Relaxed point defects in Hf4InN (P2/m)

Each is one defect in a periodic cell, named by the atoms that it adds and removes. Nearby atoms may have rearranged, and its site needn't be the most stable one. Unless it was free, the lattice is the bulk crystal's, which may come from another functional.

Li in place of one Hf atom (Hf47In12LiN12), relaxed in r2SCAN:
72
Lattice="10.8362 0 -0.0323 -16.2543 -9.6822 0.0484 -19.7641 -19.3644 -12.8006" pbc="T T T"
Hf -30.593 -25.819 -12.756
Hf -25.179 -25.817 -12.782
Hf -25.175 -22.592 -12.772
Hf -19.761 -22.594 -12.798
Hf -14.344 -19.364 -12.798
Hf -19.744 -19.364 -12.744
N -26.955 -25.819 -11.472
N -21.537 -25.818 -11.503
N -21.537 -22.592 -11.488
N -16.118 -22.593 -11.519
N -16.125 -19.364 -11.515
N -10.724 -19.364 -11.503
Hf -25.943 -24.201 -10.255
Hf -20.525 -24.21 -10.271
Hf -20.516 -20.998 -10.316
Hf -15.102 -20.984 -10.292
Hf -15.102 -17.745 -10.292
Hf -9.68 -17.73 -10.348
Hf -23.194 -22.592 -10.07
Hf -17.776 -22.597 -10.104
Hf -17.773 -19.364 -10.111
Hf -12.395 -19.364 -10.137
Hf -12.358 -16.136 -10.103
Hf -6.94 -16.131 -10.137
In -17.029 -20.987 -7.66
In -22.381 -20.941 -7.66
Hf -14.375 -19.364 -7.684
In -11.545 -17.788 -7.692
In -17.029 -17.742 -7.66
Hf -14.359 -16.124 -7.694
Hf -8.937 -16.119 -7.708
In -11.587 -14.524 -7.674
In -6.169 -14.523 -7.69
Hf -8.941 -12.922 -7.71
Hf -3.518 -12.928 -7.724
Li -19.698 -19.364 -7.613
In -2.759 -8.082 -5.167
Hf -21.64 -16.146 -5.06
Hf -16.242 -16.148 -5.075
In -19.013 -14.514 -5.098
In -13.595 -14.533 -5.115
Hf -16.221 -12.9 -5.076
Hf -10.824 -12.898 -5.091
In -13.595 -11.282 -5.135
In -8.174 -11.302 -5.132
Hf -10.801 -9.682 -5.066
Hf -5.394 -9.682 -5.093
In -8.174 -8.062 -5.132
Hf -18.258 -12.911 -2.655
Hf -12.843 -12.909 -2.677
Hf -12.852 -9.682 -2.688
Hf -7.433 -9.682 -2.693
Hf -7.421 -6.454 -2.687
Hf -2.006 -6.456 -2.709
Hf -15.506 -11.294 -2.483
Hf -10.096 -11.299 -2.487
Hf -10.096 -8.066 -2.487
Hf -4.67 -8.07 -2.516
Hf -4.672 -4.842 -2.511
Hf 0.746 -4.84 -2.527
N -9.082 -9.682 -1.258
N -9.078 -6.456 -1.261
N -3.659 -6.456 -1.275
N -3.66 -3.227 -1.277
N 1.759 -3.226 -1.292
N -14.507 -9.682 -1.247
Hf -13.522 -8.067 0.022
Hf -8.105 -8.07 0.016
Hf -8.112 -4.844 0.017
Hf -2.694 -4.838 0.001
Hf -2.687 -1.612 -0.001
Hf 2.733 -1.616 -0.026

Li in place of one In atom (Hf48In11LiN12), relaxed in r2SCAN:
72
Lattice="10.8362 0 -0.0323 -16.2543 -9.6822 0.0484 -19.7641 -19.3644 -12.8006" pbc="T T T"
Hf -25.184 -25.816 -12.778
Hf -17.061 -24.203 -12.805
Hf -11.643 -20.977 -12.821
Hf -19.766 -19.364 -12.794
N -26.948 -25.817 -11.488
N -21.526 -25.819 -11.502
N -21.528 -22.589 -11.502
N -16.11 -22.591 -11.518
N -16.108 -19.361 -11.518
N -10.693 -19.363 -11.537
Hf -25.932 -24.204 -10.259
Hf -20.511 -24.203 -10.281
Hf -20.514 -20.975 -10.275
Hf -15.092 -20.977 -10.298
Hf -15.094 -17.749 -10.289
Hf -9.676 -17.749 -10.307
Hf -23.18 -22.59 -10.077
Hf -17.762 -22.59 -10.093
Hf -17.757 -19.36 -10.091
Hf -12.343 -19.36 -10.106
Hf -12.343 -16.138 -10.106
Hf -6.921 -16.138 -10.123
In -17 -20.984 -7.655
Hf -19.775 -19.366 -7.682
Hf -14.357 -19.365 -7.694
In -11.573 -17.749 -7.664
Hf -14.357 -16.132 -7.694
Hf -8.939 -16.131 -7.714
In -11.585 -14.523 -7.668
In -6.164 -14.514 -7.687
Hf -8.946 -12.911 -7.714
Hf -3.528 -12.904 -7.73
In -22.421 -20.975 -7.635
In -17.046 -17.749 -7.6
Li -2.692 -8.066 -5.153
Hf -16.207 -16.118 -5.071
In -18.985 -14.598 -5.099
In -13.572 -14.501 -5.119
Hf -16.205 -12.89 -5.061
Hf -10.787 -12.925 -5.078
In -8.154 -11.315 -5.135
In -13.567 -11.217 -5.115
Hf -10.789 -9.697 -5.088
Hf -5.374 -9.674 -5.094
In -8.16 -8.067 -5.133
Hf -21.629 -16.141 -5.046
Hf -18.262 -12.908 -2.659
Hf -12.843 -12.907 -2.676
Hf -12.843 -9.663 -2.681
Hf -7.427 -9.688 -2.691
Hf -2.007 -6.47 -2.713
Hf -7.427 -6.446 -2.691
Hf -15.503 -11.288 -2.477
Hf -10.092 -11.294 -2.49
Hf -10.114 -8.066 -2.51
Hf -4.685 -8.066 -2.481
Hf -4.667 -4.845 -2.509
Hf 0.745 -4.839 -2.522
N -9.073 -9.677 -1.265
N -9.072 -6.456 -1.265
N -3.659 -6.449 -1.278
N -3.656 -3.227 -1.282
N 1.763 -3.224 -1.299
N -14.495 -9.684 -1.246
Hf -10.842 -9.678 0.024
Hf -8.133 -8.067 0.021
Hf -2.713 -8.067 0.004
Hf -0.005 -6.455 -0.008
Hf -2.713 -4.84 0.007
Hf -0.003 -3.223 -0.002
Hf 5.415 -3.228 -0.018
Hf 2.705 -1.611 -0.009

Li in place of one N atom (Hf48In12LiN11), relaxed in r2SCAN:
72
Lattice="10.8362 0 -0.0323 -16.2543 -9.6822 0.0484 -19.7641 -19.3644 -12.8006" pbc="T T T"
Hf -22.476 -27.403 -12.751
Hf -30.608 -25.833 -12.757
Hf -25.191 -25.835 -12.774
Hf -22.492 -24.213 -12.768
Hf -17.074 -24.198 -12.784
Hf -19.773 -22.576 -12.79
Hf -14.354 -22.578 -12.805
Hf -22.485 -20.987 -12.759
Hf -17.058 -21.008 -12.767
Hf -27.903 -27.424 -12.743
Hf -19.811 -19.364 -12.746
N -26.956 -25.809 -11.467
N -21.528 -25.809 -11.478
N -21.538 -22.602 -11.483
N -16.11 -22.602 -11.495
N -16.103 -19.364 -11.515
N -10.721 -19.364 -11.511
Hf -20.531 -24.205 -10.259
Hf -20.551 -20.983 -10.253
Hf -15.11 -20.971 -10.298
Hf -15.11 -17.757 -10.298
Hf -9.715 -17.746 -10.285
Hf -25.949 -24.206 -10.243
Hf -23.2 -22.603 -10.058
Hf -17.781 -22.585 -10.087
Hf -17.797 -19.364 -10.119
Hf -12.366 -19.364 -10.085
Hf -12.364 -16.125 -10.09
Hf -6.945 -16.144 -10.119
In -17.009 -20.972 -7.663
Hf -19.802 -19.364 -7.674
Hf -14.338 -19.364 -7.679
In -17.009 -17.757 -7.663
In -11.587 -17.743 -7.664
Hf -14.359 -16.143 -7.668
Hf -8.95 -16.13 -7.714
In -11.588 -14.501 -7.665
In -6.17 -14.545 -7.681
Hf -8.941 -12.904 -7.684
Hf -3.532 -12.916 -7.73
In -22.424 -20.986 -7.632
In -2.754 -8.08 -5.153
Hf -21.638 -16.097 -5.079
In -18.997 -14.545 -5.089
In -13.579 -14.501 -5.105
Hf -16.22 -12.95 -5.096
Hf -10.798 -12.868 -5.064
In -13.591 -11.284 -5.121
In -8.12 -11.295 -5.1
Hf -10.749 -9.682 -5.144
Hf -5.362 -9.682 -5.114
In -8.12 -8.07 -5.1
Hf -16.216 -16.179 -5.048
Hf -12.474 -9.682 -2.754
Hf -2.014 -6.521 -2.672
Hf -7.43 -6.399 -2.682
Hf -18.266 -12.966 -2.649
Hf -12.85 -12.844 -2.64
Hf -15.683 -11.567 -2.552
Hf -7.316 -9.682 -2.62
Hf -4.847 -7.797 -2.584
Hf -10.005 -11.275 -2.498
Hf -10.005 -8.089 -2.498
Hf 0.73 -4.889 -2.509
Hf -4.688 -4.793 -2.493
Li -3.738 -9.682 -1.883
N -3.664 -6.414 -1.275
N 1.754 -3.268 -1.291
N -3.65 -3.227 -1.26
N -9.012 -9.682 -1.247
N -9.068 -6.455 -1.243
Hf -10.859 -9.682 -0.011
